Relaxed point defects in BaLaNd2Au3 (Cmcm)

Each is one defect in a periodic cell, named by the atoms that it adds and removes. Nearby atoms may have rearranged, and its site needn't be the most stable one. Unless it was free, the lattice is the bulk crystal's, which may come from another functional.

One Ba vacancy (Au24Ba7La8Nd16), relaxed in r2SCAN:
55
Lattice="7.9918 0 4.6892 7.9918 0 -4.6892 13.9857 23.7659 0" pbc="T T T"
Nd 8.002 1.524 -3.517
Au 11.99 4.642 -3.517
La 13.975 7.167 -3.517
Ba 17.946 13.65 -3.517
Au 17.978 17.139 -3.517
Nd 19.989 19.69 -3.517
Au 19.985 22.794 -3.517
Au 6.004 0.965 -1.171
Au 9.999 0.966 -1.175
Au 13.996 0.965 -1.174
Nd 6 4.073 -1.174
Nd 9.995 4.075 -1.172
Nd 13.992 4.073 -1.171
Au 7.989 6.649 -1.167
Au 11.989 6.648 -1.168
Au 15.981 6.649 -1.178
Ba 15.987 10.132 -1.23
La 15.981 16.597 -1.221
La 19.983 16.596 -1.227
Au 13.981 19.1 -1.171
Au 17.975 19.125 -1.193
Au 21.973 19.1 -1.173
Nd 17.985 22.23 -1.165
Nd 21.981 22.22 -1.172
Nd 25.977 22.23 -1.179
Ba 7.995 10.132 -1.114
Ba 11.993 10.127 -1.112
La 11.991 16.596 -1.118
Nd 4.008 1.524 1.172
Nd 8.004 1.52 1.172
Nd 11.998 1.522 1.172
Au 7.993 4.636 1.172
Au 11.995 4.635 1.172
Au 15.991 4.641 1.172
La 9.989 7.163 1.172
La 13.995 7.169 1.172
La 17.978 7.169 1.172
Ba 14.726 13.644 1.172
Ba 21.16 13.639 1.172
Au 14.047 17.096 1.172
Au 21.912 17.085 1.172
Au 17.986 17.188 1.172
Nd 15.989 19.663 1.172
Nd 19.966 19.661 1.172
Nd 23.946 19.688 1.172
Au 15.985 22.784 1.172
Au 19.987 22.782 1.172
Au 23.98 22.792 1.172
Au 9.999 0.966 3.519
Nd 9.995 4.075 3.517
Au 11.989 6.648 3.513
Ba 11.993 10.127 3.457
Au 17.975 19.125 3.537
Nd 21.981 22.22 3.516
La 15.981 16.597 3.565

One La vacancy (Au24Ba8La7Nd16), relaxed in r2SCAN:
55
Lattice="7.9918 0 4.6892 7.9918 0 -4.6892 13.9857 23.7659 0" pbc="T T T"
Nd 7.819 1.576 -3.517
Au 11.768 4.734 -3.517
La 13.666 7.232 -3.517
Ba 14.203 13.701 -3.517
Au 18.103 17.062 -3.517
Nd 20.033 19.706 -3.517
Au 19.877 22.819 -3.517
Ba 9.215 9.38 -1.547
Nd 9.694 4.233 -1.293
Au 5.823 1.003 -1.168
Au 9.829 1.04 -1.189
Au 13.815 1.003 -1.177
Nd 5.678 4.109 -1.16
Nd 13.67 4.109 -1.185
Au 7.585 6.588 -1.152
Au 15.577 6.588 -1.192
Au 11.659 6.827 -1.193
La 12.102 16.597 -1.166
La 16.11 16.621 -1.178
La 20.094 16.597 -1.179
Au 18.043 19.126 -1.174
Au 14.043 19.161 -1.173
Au 22.035 19.161 -1.172
Nd 17.885 22.262 -1.174
Nd 21.887 22.276 -1.172
Nd 25.877 22.262 -1.171
Ba 13.117 10.258 -1.133
Ba 17.207 9.38 -0.797
Nd 3.823 1.586 1.172
Nd 7.854 1.573 1.172
Nd 11.796 1.576 1.172
Au 7.737 4.613 1.172
Au 11.66 4.64 1.172
Au 15.608 4.668 1.172
La 9.724 7.052 1.172
La 13.647 7.147 1.172
Ba 10.145 13.369 1.172
Ba 18.174 13.51 1.172
Ba 14.22 13.71 1.172
Au 18.104 17.086 1.172
Au 14.101 17.169 1.172
Au 22.081 17.16 1.172
Nd 16.04 19.718 1.172
Nd 20.034 19.71 1.172
Nd 24.028 19.71 1.172
Au 15.893 22.837 1.172
Au 19.879 22.82 1.172
Au 23.881 22.83 1.172
Au 9.829 1.04 3.534
Au 11.659 6.827 3.537
Ba 13.117 10.258 3.478
La 16.11 16.621 3.523
Au 18.043 19.126 3.518
Nd 21.887 22.276 3.517
Nd 9.694 4.233 3.638

One Nd vacancy (Au24Ba8La8Nd15), relaxed in r2SCAN:
55
Lattice="7.9918 0 4.6892 7.9918 0 -4.6892 13.9857 23.7659 0" pbc="T T T"
Nd 7.979 1.515 -3.517
Au 12.029 4.629 -3.517
La 14.052 7.155 -3.517
Ba 17.764 13.707 -3.517
Au 17.835 17.076 -3.517
Nd 19.918 19.702 -3.517
Au 19.965 22.786 -3.517
Au 5.996 0.952 -1.173
Au 13.988 0.952 -1.172
Nd 6.032 4.065 -1.171
Nd 10.028 4.067 -1.172
Nd 14.024 4.065 -1.174
Au 8.042 6.642 -1.172
Au 12.038 6.643 -1.172
Au 16.034 6.642 -1.173
Ba 8.253 10.14 -1.17
Ba 16.245 10.14 -1.175
Ba 12.246 10.152 -1.175
La 11.913 16.585 -1.176
La 19.905 16.585 -1.168
Au 13.812 19.125 -1.225
Au 18.021 19.132 -1.224
Nd 17.973 22.207 -1.163
Nd 21.959 22.194 -1.195
Nd 25.964 22.207 -1.182
Au 9.989 0.961 -1.138
Au 21.804 19.125 -1.119
La 15.91 16.856 -1.013
Nd 4.014 1.513 1.172
Nd 7.987 1.512 1.172
Nd 11.994 1.517 1.172
Au 8.037 4.632 1.172
Au 12.028 4.632 1.172
Au 16.024 4.631 1.172
La 10.058 7.16 1.172
La 14.052 7.157 1.172
La 18.051 7.158 1.172
Ba 13.798 13.66 1.172
Ba 17.802 13.668 1.172
Ba 21.85 13.682 1.172
Au 13.785 17.1 1.172
Au 18.044 17.107 1.172
Au 22.002 17.06 1.172
Nd 19.909 19.705 1.172
Nd 23.915 19.673 1.172
Au 19.971 22.783 1.172
Au 23.955 22.754 1.172
Au 15.977 22.949 1.172
La 15.91 16.856 3.358
Au 9.989 0.961 3.483
Nd 10.028 4.067 3.517
Au 12.038 6.643 3.517
Ba 12.246 10.152 3.52
Nd 21.959 22.194 3.539
Au 18.021 19.132 3.568

One Au vacancy (Au23Ba8La8Nd16), relaxed in r2SCAN:
55
Lattice="7.9918 0 4.6892 7.9918 0 -4.6892 13.9857 23.7659 0" pbc="T T T"
Nd 7.99 1.527 -3.517
Au 11.989 4.639 -3.517
La 13.976 7.167 -3.517
Ba 17.973 13.7 -3.517
Au 17.994 17.157 -3.517
Nd 19.996 19.691 -3.517
Au 19.969 22.79 -3.517
Au 5.986 0.966 -1.171
Au 9.992 0.966 -1.173
Au 13.978 0.966 -1.173
Nd 5.997 4.073 -1.171
Nd 9.997 4.073 -1.173
Nd 13.989 4.073 -1.173
Au 7.985 6.633 -1.172
Au 11.981 6.642 -1.172
Au 15.977 6.633 -1.172
Ba 7.995 10.13 -1.169
Ba 11.994 10.138 -1.168
Ba 15.987 10.13 -1.176
La 12.009 16.666 -1.153
La 15.994 16.665 -1.191
La 20 16.666 -1.192
Au 13.992 19.131 -1.172
Au 21.984 19.131 -1.173
Nd 17.974 22.234 -1.166
Nd 21.969 22.233 -1.171
Nd 25.965 22.234 -1.179
Au 17.986 19.108 -1.131
Nd 3.996 1.528 1.172
Nd 7.991 1.527 1.172
Nd 11.988 1.53 1.172
Au 7.995 4.634 1.172
Au 11.99 4.641 1.172
Au 15.985 4.635 1.172
La 9.982 7.168 1.172
La 13.976 7.166 1.172
La 17.974 7.167 1.172
Ba 17.97 13.518 1.172
Ba 13.988 13.654 1.172
Ba 21.965 13.655 1.172
Au 14.03 17.104 1.172
Au 21.963 17.102 1.172
Nd 15.985 19.701 1.172
Nd 19.98 19.696 1.172
Nd 23.959 19.692 1.172
Au 15.974 22.785 1.172
Au 19.974 22.78 1.172
Au 23.974 22.793 1.172
Au 9.992 0.966 3.518
Nd 9.997 4.073 3.517
Au 11.981 6.642 3.517
Ba 11.994 10.138 3.513
La 15.994 16.665 3.535
Au 17.986 19.108 3.475
Nd 21.969 22.233 3.515
